Relaxed surfaces of Ti2BO (Cmcm)

Miller indices refer to the conventional cell with roughly a = 3.1 Å, b = 17.5 Å, c = 3.0 Å. A slab's termination, or an adsorbate's site, needn't be the most stable one. Unless it was free, the lattice is the bulk crystal's, which may come from another functional.

A (010) slab (4 B, 4 O and 8 Ti atoms), relaxed in RPBE:
16
Lattice="4.3614 0 0 -0.166 4.3579 0 0 0 21.522" pbc="T T F"
O 1.572 1.635 7.357
O 3.67 3.814 7.357
Ti 3.753 1.635 7.755
Ti 1.489 3.814 7.755
Ti 1.572 1.635 9.519
Ti 3.67 3.814 9.519
B 3.753 1.635 10.253
B 1.489 3.814 10.253
B 2.704 0.545 11.269
B 0.44 2.724 11.269
Ti 0.523 0.545 12.003
Ti 2.621 2.724 12.003
Ti 2.704 0.545 13.767
Ti 0.44 2.724 13.767
O 0.523 0.545 14.164
O 2.621 2.724 14.164

A (010) slab with H added as an adsorbate (8 B, 1 H, 8 O and 16 Ti atoms), relaxed in RPBE with the first 16 atoms held:
33
Lattice="4.1954 4.3579 0 -4.5274 4.3579 0 0 0 21.522" pbc="T T F"
O 1.572 1.635 6.107
O -0.692 3.814 6.107
O 3.67 3.814 6.107
O 1.406 5.993 6.107
Ti -0.609 1.635 6.505
Ti -2.873 3.814 6.505
Ti 1.489 3.814 6.505
Ti -0.775 5.993 6.505
Ti 1.572 1.635 8.269
Ti -0.692 3.814 8.269
Ti 3.67 3.814 8.269
Ti 1.406 5.993 8.269
B -0.609 1.635 9.003
B -2.872 3.814 9.003
B 1.489 3.814 9.003
B -0.775 5.993 9.003
B 0.44 2.724 10.024
B -1.824 4.903 9.992
B 2.538 4.903 10.026
B 0.274 7.082 10.027
Ti -1.74 2.732 10.751
Ti -3.997 4.904 10.751
Ti 0.35 4.903 10.751
Ti -1.907 7.075 10.751
Ti 0.44 2.724 12.531
Ti 2.538 4.903 12.526
Ti 0.274 7.082 12.538
Ti -1.823 4.903 12.735
O 0.472 0.553 12.867
O -1.731 2.674 12.867
O 2.611 2.775 12.867
O 0.408 4.896 12.867
H -1.824 4.903 14.495

A (010) slab with H added as an adsorbate (8 B, 1 H, 8 O and 16 Ti atoms), relaxed in RPBE with the first 16 atoms held:
33
Lattice="4.1954 4.3579 0 -4.5274 4.3579 0 0 0 21.522" pbc="T T F"
O 1.572 1.635 6.107
O -0.692 3.814 6.107
O 3.67 3.814 6.107
O 1.406 5.993 6.107
Ti -0.609 1.635 6.505
Ti -2.873 3.814 6.505
Ti 1.489 3.814 6.505
Ti -0.775 5.993 6.505
Ti 1.572 1.635 8.269
Ti -0.692 3.814 8.269
Ti 3.67 3.814 8.269
Ti 1.406 5.993 8.269
B -0.609 1.635 9.003
B -2.872 3.814 9.003
B 1.489 3.814 9.003
B -0.775 5.993 9.003
B 0.442 2.726 10.027
B -1.82 4.907 10.014
B 2.536 4.901 10.027
B 0.27 7.078 10.014
Ti -1.747 2.73 10.726
Ti -3.998 4.897 10.726
Ti 0.351 4.909 10.765
Ti -1.9 7.076 10.765
Ti 0.451 2.736 12.497
Ti 2.527 4.892 12.497
Ti -1.9 4.824 12.682
Ti 0.35 7.162 12.682
O 0.386 0.677 12.775
O -1.603 2.592 12.775
O 2.59 2.753 12.905
O 0.387 4.874 12.905
H -2.872 3.814 14.182
